Relaxed crystal structures

Ba2Ca3O5 (I4/mmm), relaxed in r2SCAN:
{"group": "I4/mmm", "cell": {"a": 4.141, "c": 21.253}, "sites": [["Ba", "4e", 0, 0, 0.3835], ["Ca", "2a", 0, 0, 0], ["Ca", "4e", 0, 0, 0.2133], ["O", "2b", 0, 0, 0.5], ["O", "4d", 0, 0.5, 0.25], ["O", "4e", 0, 0, 0.1048]]}

Ba2Ca3O5 (R-3m), relaxed in r2SCAN:
{"group": "R-3m", "cell": {"a": 3.58, "c": 44.693}, "sites": [["Ca", "3a", 0, 0, 0], ["Ca", "6c", 0, 0, 0.1967], ["Ba", "6c", 0, 0, 0.4017], ["O", "6c", 0, 0, 0.1067], ["O", "6c", 0, 0, 0.3034], ["O", "3b", 0, 0, 0.5]]}

Ba2Ca3O5 (P3), relaxed in r2SCAN:
{"group": "P3", "cell": {"a": 6.797, "c": 30.199}, "sites": [["Ca", "1a", 0, 0, 0.003], ["Ca", "3d", 0.4945, 0.0016, -0.0052], ["O", "1b", "1/3", "2/3", 0.0429], ["O", "3d", 0.8357, 0.6647, 0.0372], ["Ca", "1c", "2/3", "1/3", 0.0884], ["Ca", "3d", 0.17, 0.3383, 0.0896], ["O", "1a", 0, 0, 0.13], ["O", "3d", 0.5009, 0.0022, 0.1306], ["Ca", "1b", "1/3", "2/3", 0.1813], ["Ca", "3d", 0.8329, 0.666, 0.181], ["O", "1c", "2/3", "1/3", 0.2223], ["O", "3d", 0.1669, 0.3337, 0.2222], ["Ca", "1a", 0, 0, 0.273], ["Ca", "3d", 0.4987, -0.0028, 0.2728], ["O", "1b", "1/3", "2/3", 0.3141], ["O", "3d", 0.8329, 0.6658, 0.314], ["Ca", "1c", "2/3", "1/3", 0.3601], ["Ca", "3d", 0.1629, 0.3275, 0.3664], ["O", "1a", 0, 0, 0.4056], ["O", "3d", 0.5017, 0.0001, 0.4057], ["Ca", "1a", 0, 0, 0.4768], ["Ba", "1b", "1/3", "2/3", 0.4606], ["Ba", "1c", "2/3", "1/3", 0.4611], ["O", "3d", 0.3003, 0.0008, 0.5193], ["Ba", "3d", 0.663, -0.0003, 0.568], ["O", "1a", 0, 0, 0.6249], ["O", "1b", "1/3", "2/3", 0.6258], ["O", "1c", "2/3", "1/3", 0.6257], ["Ba", "3d", 0.3329, 0.0001, 0.6741], ["O", "3d", 0.6658, 0.0002, 0.7315], ["Ba", "1a", 0, 0, 0.78], ["Ba", "1b", "1/3", "2/3", 0.7801], ["Ba", "1c", "2/3", "1/3", 0.7802], ["O", "3d", 0.3306, -0.0003, 0.8375], ["Ba", "3d", 0.6706, -0.0012, 0.8863], ["O", "1a", 0, 0, 0.9323], ["O", "1b", "1/3", "2/3", 0.9477], ["O", "1c", "2/3", "1/3", 0.9513]]}

Ba2Ca3O5 (P21/m), relaxed in r2SCAN:
{"group": "P2_1/m", "cell": {"a": 6.78, "b": 3.546, "c": 55.743, "beta": 91.74}, "sites": [["Ba", "2e", 0.0076, 0.25, 0.0303], ["Ba", "2e", 0.5076, 0.25, 0.0303], ["Ba", "2e", 0.0228, 0.75, 0.091], ["Ba", "2e", 0.5228, 0.75, 0.0909], ["Ba", "2e", 0.0383, 0.25, 0.1515], ["Ba", "2e", 0.5377, 0.25, 0.1515], ["Ba", "2e", 0.0563, 0.75, 0.2116], ["Ba", "2e", 0.5494, 0.75, 0.2116], ["O", "2e", 0.2629, 0.75, 0.0517], ["O", "2e", 0.2782, 0.25, 0.1123], ["O", "2e", 0.2931, 0.75, 0.1721], ["O", "2e", 0.3062, 0.25, 0.2249], ["O", "2e", 0.7522, 0.75, 0.009], ["O", "2e", 0.7675, 0.25, 0.0696], ["O", "2e", 0.7827, 0.75, 0.1302], ["O", "2e", 0.798, 0.25, 0.1917], ["Ca", "2e", 0.3161, 0.25, 0.2646], ["Ca", "2e", 0.8171, 0.25, 0.2685], ["O", "2e", 0.0549, 0.75, 0.266], ["O", "2e", 0.5781, 0.75, 0.266], ["Ca", "2e", 0.0807, 0.75, 0.3085], ["Ca", "2e", 0.5735, 0.75, 0.3085], ["O", "2e", 0.3271, 0.25, 0.3086], ["O", "2e", 0.8272, 0.25, 0.3089], ["Ca", "2e", 0.3378, 0.25, 0.3512], ["Ca", "2e", 0.8378, 0.25, 0.3512], ["O", "2e", 0.088, 0.75, 0.3512], ["O", "2e", 0.5875, 0.75, 0.3512], ["Ca", "2e", 0.0984, 0.75, 0.3937], ["Ca", "2e", 0.5984, 0.75, 0.3937], ["O", "2e", 0.3484, 0.25, 0.3937], ["O", "2e", 0.8484, 0.25, 0.3937], ["Ca", "2e", 0.359, 0.25, 0.4362], ["Ca", "2e", 0.859, 0.25, 0.4362], ["O", "2e", 0.109, 0.75, 0.4362], ["O", "2e", 0.609, 0.75, 0.4362], ["Ca", "2e", 0.1197, 0.75, 0.4787], ["Ca", "2e", 0.6197, 0.75, 0.4787], ["O", "2e", 0.3697, 0.25, 0.4787], ["O", "2e", 0.8697, 0.25, 0.4787]]}

Ba2Ca3O5 (C2/m), relaxed in r2SCAN:
{"group": "C2/m", "cell": {"a": 14.771, "b": 3.528, "c": 51.232, "beta": 100.03}, "sites": [["Ba", "4i", 0.1825, 0, 0.0252], ["Ba", "4i", 0.4556, 0, 0.0351], ["Ba", "4i", 0.8204, 0, 0.0855], ["Ba", "4i", 0.0937, 0, 0.0956], ["Ba", "4i", 0.4573, 0, 0.1456], ["Ba", "4i", 0.7338, 0, 0.1562], ["Ba", "4i", 0.0925, 0, 0.2038], ["Ba", "4i", 0.3735, 0, 0.2192], ["Ca", "4i", 0.7218, 0, 0.2554], ["Ca", "4i", 0.0433, 0, 0.2719], ["Ca", "4i", 0.38, 0, 0.2949], ["Ca", "4i", 0.7051, 0, 0.3171], ["Ca", "4i", 0.0343, 0, 0.338], ["Ca", "4i", 0.3636, 0, 0.3597], ["Ca", "4i", 0.692, 0, 0.3815], ["Ca", "4i", 0.0206, 0, 0.4029], ["Ca", "4i", 0.3495, 0, 0.4245], ["Ca", "4i", 0.6782, 0, 0.4461], ["Ca", "4i", 0.0069, 0, 0.4676], ["Ca", "4i", 0.3357, 0, 0.4892], ["O", "2a", 0, 0, 0], ["O", "4i", 0.819, 0, 0.0302], ["O", "4i", 0.6383, 0, 0.0604], ["O", "4i", 0.4568, 0, 0.0904], ["O", "4i", 0.2769, 0, 0.1208], ["O", "4i", 0.095, 0, 0.1505], ["O", "4i", 0.9151, 0, 0.1812], ["O", "4i", 0.7285, 0, 0.2106], ["O", "4i", 0.5606, 0, 0.2416], ["O", "4i", 0.8818, 0, 0.2639], ["O", "4i", 0.2131, 0, 0.2835], ["O", "4i", 0.5423, 0, 0.3059], ["O", "4i", 0.8697, 0, 0.3277], ["O", "4i", 0.1988, 0, 0.3488], ["O", "4i", 0.5279, 0, 0.3706], ["O", "4i", 0.8562, 0, 0.3922], ["O", "4i", 0.1851, 0, 0.4137], ["O", "4i", 0.5139, 0, 0.4353], ["O", "4i", 0.8425, 0, 0.4569], ["O", "4i", 0.1713, 0, 0.4784], ["O", "2d", 0, 0.5, 0.5]]}

Ba2Ca3O5 (C2/m), relaxed in r2SCAN:
{"group": "C2/m", "cell": {"a": 14.784, "b": 3.652, "c": 9.055, "beta": 136.48}, "sites": [["Ba", "4i", 0.674, 0, 0.0802], ["Ca", "4i", 0.1131, 0, 0.351], ["Ca", "2d", 0, 0.5, 0.5], ["O", "2a", 0, 0, 0], ["O", "4i", 0.912, 0, 0.2399], ["O", "4i", 0.3114, 0, 0.4378]]}

Ba2Ca3O5 (C2/m), relaxed in r2SCAN:
{"group": "C2/m", "cell": {"a": 14.805, "b": 3.575, "c": 12.631, "beta": 96.86}, "sites": [["Ba", "4i", 0.8471, 0, 0.0899], ["Ba", "4i", 0.5793, 0, 0.1542], ["Ca", "4i", 0.2692, 0, 0.2977], ["Ca", "4i", 0.9633, 0, 0.3652], ["Ca", "4i", 0.6489, 0, 0.4538], ["O", "2a", 0, 0, 0], ["O", "4i", 0.2162, 0, 0.1191], ["O", "4i", 0.4168, 0, 0.2424], ["O", "4i", 0.1169, 0, 0.333], ["O", "4i", 0.8049, 0, 0.409], ["O", "2d", 0, 0.5, 0.5]]}

Ba2Ca3O5 (P21/m), relaxed in r2SCAN:
{"group": "P2_1/m", "cell": {"a": 9.521, "b": 3.534, "c": 39.125, "beta": 89.57}, "sites": [["O", "2e", 0.125, 0.25, 0.0302], ["O", "2e", 0.627, 0.75, 0.0301], ["Ba", "2e", 0.3336, 0.75, 0.0201], ["Ba", "2e", 0.9194, 0.75, 0.0405], ["O", "2e", 0.3786, 0.75, 0.0912], ["O", "2e", 0.882, 0.25, 0.0917], ["Ba", "2e", 0.5854, 0.25, 0.0809], ["Ba", "2e", 0.172, 0.25, 0.1018], ["O", "2e", 0.6236, 0.25, 0.1498], ["O", "2e", 0.1378, 0.75, 0.1523], ["Ba", "2e", 0.8443, 0.75, 0.141], ["Ba", "2e", 0.4173, 0.75, 0.162], ["O", "2e", 0.8772, 0.75, 0.2105], ["O", "2e", 0.3867, 0.25, 0.2161], ["Ba", "2e", 0.1, 0.25, 0.2068], ["Ba", "2e", 0.6686, 0.25, 0.2167], ["Ca", "2e", 0.8879, 0.75, 0.269], ["Ca", "2e", 0.3778, 0.75, 0.2596], ["O", "2e", 0.1302, 0.75, 0.2648], ["O", "2e", 0.635, 0.75, 0.2667], ["Ca", "2e", 0.1374, 0.25, 0.3055], ["Ca", "2e", 0.6253, 0.25, 0.3072], ["O", "2e", 0.8817, 0.25, 0.3061], ["O", "2e", 0.3807, 0.25, 0.3056], ["Ca", "2e", 0.8802, 0.75, 0.3509], ["Ca", "2e", 0.3791, 0.75, 0.3488], ["O", "2e", 0.1293, 0.75, 0.3498], ["O", "2e", 0.6299, 0.75, 0.3505], ["Ca", "2e", 0.1294, 0.25, 0.3923], ["Ca", "2e", 0.6272, 0.25, 0.3928], ["O", "2e", 0.8785, 0.25, 0.3925], ["O", "2e", 0.3782, 0.25, 0.3922], ["Ca", "2e", 0.8771, 0.75, 0.4359], ["Ca", "2e", 0.3769, 0.75, 0.4353], ["O", "2e", 0.1269, 0.75, 0.4356], ["O", "2e", 0.627, 0.75, 0.4359], ["Ca", "2e", 0.1259, 0.25, 0.4784], ["Ca", "2e", 0.6254, 0.25, 0.4787], ["O", "2e", 0.8757, 0.25, 0.4785], ["O", "2e", 0.3756, 0.25, 0.4783]]}

Ba2Ca3O5 (P-3m1), relaxed in r2SCAN:
{"group": "P-3m1", "cell": {"a": 3.552, "c": 119.115}, "sites": [["O", "1a", 0, 0, 0], ["Ba", "2d", "1/3", "2/3", 0.0143], ["O", "2c", 0, 0, 0.0286], ["Ba", "2d", "2/3", "1/3", 0.0429], ["O", "2c", 0, 0, 0.0572], ["Ba", "2d", "1/3", "2/3", 0.0715], ["O", "2c", 0, 0, 0.0858], ["Ba", "2d", "2/3", "1/3", 0.1001], ["O", "2c", 0, 0, 0.1144], ["Ba", "2d", "1/3", "2/3", 0.1287], ["O", "2c", 0, 0, 0.143], ["Ba", "2d", "2/3", "1/3", 0.1573], ["O", "2c", 0, 0, 0.1716], ["Ba", "2d", "1/3", "2/3", 0.1859], ["O", "2c", 0, 0, 0.2002], ["Ba", "2d", "2/3", "1/3", 0.2145], ["O", "2c", 0, 0, 0.2289], ["Ca", "2d", "1/3", "2/3", 0.2402], ["O", "2d", "2/3", "1/3", 0.2515], ["Ca", "2c", 0, 0, 0.2628], ["O", "2d", "1/3", "2/3", 0.2741], ["Ca", "2d", "2/3", "1/3", 0.2854], ["O", "2c", 0, 0, 0.2967], ["Ca", "2d", "1/3", "2/3", 0.308], ["O", "2d", "2/3", "1/3", 0.3193], ["Ca", "2c", 0, 0, 0.3306], ["O", "2d", "1/3", "2/3", 0.3418], ["Ca", "2d", "2/3", "1/3", 0.3531], ["O", "2c", 0, 0, 0.3644], ["Ca", "2d", "1/3", "2/3", 0.3757], ["O", "2d", "2/3", "1/3", 0.387], ["Ca", "2c", 0, 0, 0.3983], ["O", "2d", "1/3", "2/3", 0.4096], ["Ca", "2d", "2/3", "1/3", 0.4209], ["O", "2c", 0, 0, 0.4322], ["Ca", "2d", "1/3", "2/3", 0.4435], ["O", "2d", "2/3", "1/3", 0.4548], ["Ca", "2c", 0, 0, 0.4661], ["O", "2d", "1/3", "2/3", 0.4774], ["Ca", "2d", "2/3", "1/3", 0.4887], ["O", "1b", 0, 0, 0.5]]}

Ba2Ca3O5 (C2/m), relaxed in r2SCAN:
{"group": "C2/m", "cell": {"a": 14.783, "b": 3.543, "c": 25.345, "beta": 96.71}, "sites": [["Ba", "4i", 0.0019, 0, 0.1971], ["Ba", "4i", 0.1561, 0, 0.9504], ["Ba", "4i", 0.2675, 0, 0.1662], ["Ba", "4i", 0.422, 0, 0.9288], ["Ca", "4i", 0.0714, 0, 0.3484], ["Ca", "4i", 0.153, 0, 0.478], ["Ca", "4i", 0.2311, 0, 0.6069], ["Ca", "4i", 0.31, 0, 0.7305], ["Ca", "4i", 0.385, 0, 0.3026], ["Ca", "4i", 0.4605, 0, 0.4349], ["O", "2a", 0, 0, 0], ["O", "2c", 0, 0, 0.5], ["O", "4i", 0.0798, 0, 0.6294], ["O", "4i", 0.1626, 0, 0.7582], ["O", "4i", 0.211, 0, 0.0598], ["O", "4i", 0.2269, 0, 0.3257], ["O", "4i", 0.3067, 0, 0.4563], ["O", "4i", 0.3617, 0, 0.8202], ["O", "4i", 0.3852, 0, 0.5857], ["O", "4i", 0.4221, 0, 0.121], ["O", "4i", 0.4616, 0, 0.7135]]}

Ba2Ca3O5 (C2/m), relaxed in r2SCAN+rVV10:
{"group": "C2/m", "cell": {"a": 14.727, "b": 3.513, "c": 50.981, "beta": 100.05}, "sites": [["Ba", "4i", 0.182, 0, 0.025], ["Ba", "4i", 0.4559, 0, 0.0352], ["Ba", "4i", 0.8198, 0, 0.0851], ["Ba", "4i", 0.0937, 0, 0.0955], ["Ba", "4i", 0.4565, 0, 0.1452], ["Ba", "4i", 0.7335, 0, 0.156], ["Ba", "4i", 0.0914, 0, 0.2033], ["Ba", "4i", 0.3728, 0, 0.2189], ["Ca", "4i", 0.7211, 0, 0.255], ["Ca", "4i", 0.0427, 0, 0.2716], ["Ca", "4i", 0.3793, 0, 0.2946], ["Ca", "4i", 0.7046, 0, 0.3168], ["Ca", "4i", 0.0339, 0, 0.3378], ["Ca", "4i", 0.3632, 0, 0.3595], ["Ca", "4i", 0.6917, 0, 0.3813], ["Ca", "4i", 0.0204, 0, 0.4027], ["Ca", "4i", 0.3493, 0, 0.4244], ["Ca", "4i", 0.678, 0, 0.446], ["Ca", "4i", 0.0068, 0, 0.4676], ["Ca", "4i", 0.3356, 0, 0.4892], ["O", "2a", 0, 0, 0], ["O", "4i", 0.8189, 0, 0.0301], ["O", "4i", 0.638, 0, 0.0602], ["O", "4i", 0.4565, 0, 0.0902], ["O", "4i", 0.2764, 0, 0.1205], ["O", "4i", 0.0944, 0, 0.1501], ["O", "4i", 0.9144, 0, 0.1808], ["O", "4i", 0.7279, 0, 0.2101], ["O", "4i", 0.5599, 0, 0.2412], ["O", "4i", 0.8812, 0, 0.2635], ["O", "4i", 0.2125, 0, 0.2833], ["O", "4i", 0.5418, 0, 0.3056], ["O", "4i", 0.8693, 0, 0.3274], ["O", "4i", 0.1984, 0, 0.3486], ["O", "4i", 0.5275, 0, 0.3704], ["O", "4i", 0.8559, 0, 0.392], ["O", "4i", 0.1848, 0, 0.4135], ["O", "4i", 0.5137, 0, 0.4352], ["O", "4i", 0.8424, 0, 0.4568], ["O", "4i", 0.1712, 0, 0.4784], ["O", "2d", 0, 0.5, 0.5]]}
